Relaxed surfaces of CuSiAlTe4 (I-4)

Miller indices refer to the conventional cell with roughly a = 5.8 Å, c = 11.2 Å. A slab's termination, or an adsorbate's site, needn't be the most stable one. Unless it was free, the lattice is the bulk crystal's, which may come from another functional.

A (101) slab (3 Al, 3 Cu, 3 Si and 12 Te atoms), relaxed in r2SCAN+rVV10 with the first 9 atoms held:
21
Lattice="5.8727 0 0 -2.9364 6.4862 0 0 0 29.4174" pbc="T T F"
Cu 2.936 3.828 11.814
Te 1.337 1.868 12.366
Al 0 6.406 13.124
Te -1.557 4.439 13.919
Si 0 2.498 14.433
Te 4.536 0.458 15.143
Te 1.557 3.228 16.302
Cu 2.936 1.169 17.051
Te -1.6 5.695 17.603
Te 1.364 4.545 7.206
Te 1.393 0.548 8.317
Al 2.575 2.78 8.601
Si -0.01 5.249 9.195
Te -1.211 3.128 10.009
Te 1.57 5.932 11.05
Al -0.021 3.728 18.398
Te 4.276 1.759 19.14
Si 2.985 6.377 19.722
Te 1.692 4.234 20.356
Cu -0.091 5.637 21.217
Te 1.064 0.646 21.828

A (100) slab (4 Al, 4 Cu, 4 Si and 16 Te atoms), relaxed in r2SCAN+rVV10:
28
Lattice="5.8727 0 0 0 11.5669 0 0 0 26.2688" pbc="T T F"
Te 4.472 1.285 6.898
Te 1.57 4.404 7.261
Al 3.161 2.634 8.506
Cu 5.518 0.511 9.01
Si 0.415 5.366 9.145
Te 1.571 7.396 9.996
Te 4.286 10.1 10.09
Te 1.499 1.59 10.322
Te 4.43 4.289 10.3
Si 2.93 0.006 11.656
Cu 2.89 5.855 11.651
Al 5.851 8.713 11.687
Te 4.508 1.498 13.008
Te 1.329 4.309 13.03
Te 1.608 10.092 13.239
Te 4.301 7.281 13.261
Cu 0.047 0.072 14.618
Al 2.958 2.93 14.582
Si 0.006 5.79 14.612
Te 1.437 7.373 15.947
Te 4.379 10.073 15.969
Te 4.523 4.317 16.179
Te 1.366 1.613 16.273
Si 2.521 11.15 17.124
Cu 3.291 6.295 17.259
Al 5.648 8.418 17.763
Te 1.367 10.187 19.008
Te 4.337 7.068 19.37

A (101) slab (3 Al, 3 Cu, 3 Si and 12 Te atoms), relaxed in r2SCAN+rVV10 with the first 7 atoms held:
21
Lattice="5.8727 0 0 -2.9364 6.4862 0 0 0 28.8099" pbc="T T F"
Te 1.557 5.887 12.366
Cu 2.936 3.828 13.115
Te 1.337 1.868 13.667
Al 0 6.406 14.424
Te -1.557 4.439 15.219
Si 0 2.498 15.733
Te 4.536 0.458 16.443
Te 4.553 2.137 7.039
Cu 5.473 0.29 8.372
Te 1.356 4.523 8.42
Al 3.092 2.579 9.068
Te 1.48 0.655 10.007
Si 0.001 5.127 10.488
Te -1.354 3.129 11.234
Te 1.525 3.223 17.632
Cu 2.908 1.16 18.323
Te -1.593 5.679 18.831
Al -0.063 3.687 19.687
Te 4.228 1.72 20.493
Si 2.855 6.248 20.844
Te 1.463 4.363 21.696

A (110) slab (4 Al, 4 Cu, 4 Si and 16 Te atoms), relaxed in r2SCAN+rVV10 with the first 14 atoms held:
28
Lattice="7.1199 0 0 -2.2758 6.7463 0 0 0 28.9804" pbc="T T F"
Te 3.548 2.373 11.283
Al -1.138 3.373 11.313
Te -0.968 5.999 11.343
Te 2.434 5.958 13.233
Si 0 0 13.389
Cu 2.422 3.373 13.389
Te -0.023 2.535 13.545
Te -1.15 5.746 15.435
Al 3.56 0 15.466
Te 3.729 2.626 15.496
Te 0.012 2.585 17.386
Cu 0 0 17.542
Si 2.422 3.373 17.542
Te 2.399 5.909 17.698
Te -1.29 5.644 6.875
Te 3.572 2.528 7.201
Al 2.885 0.114 7.86
Cu -2.006 6.744 9.038
Te 0.028 2.601 9.07
Si 2.436 3.413 9.231
Te 2.541 5.934 9.377
Te 3.593 2.406 19.579
Al -1.116 3.467 19.595
Te -0.884 6.087 19.669
Si 6.573 0.2 20.982
Cu 2.106 3.663 21.16
Te -0.08 2.545 21.852
Te 2.504 5.884 22.188

A (121) slab (4 Al, 4 Cu, 4 Si and 16 Te atoms), relaxed in r2SCAN+rVV10 with the first 10 atoms held:
28
Lattice="7.1199 0 0 0.1462 10.9384 0 0 0 24.216" pbc="T T F"
Te 4.867 5.413 10.221
Cu 2.422 4.697 10.683
Te 3.537 9.285 11.012
Te 2.41 2.365 11.809
Si 7.12 1.576 11.964
Te 1.296 6.422 12.252
Al 5.982 5.485 12.604
Te 0.169 10.11 12.782
Cu 4.844 9.394 13.244
Te 5.812 3.044 13.573
Te 3.669 7.702 7.283
Te 2.351 1.327 7.682
Te 1.085 4.055 8.494
Cu 0.516 0.014 8.731
Te 0.177 8.464 8.69
Al 1.949 6.46 8.761
Si 4.941 7.856 9.425
Te 5.909 1.604 9.711
Al 3.44 0.767 9.994
Te 4.822 7.031 14.375
Si 2.411 6.151 14.578
Te 3.58 0.331 14.735
Al 1.429 10.102 15.13
Cu 0.474 2.747 15.325
Te 2.605 3.957 15.673
Te 1.243 7.723 16.14
Si 5.278 9.861 16.151
Te 7.019 0.686 16.732
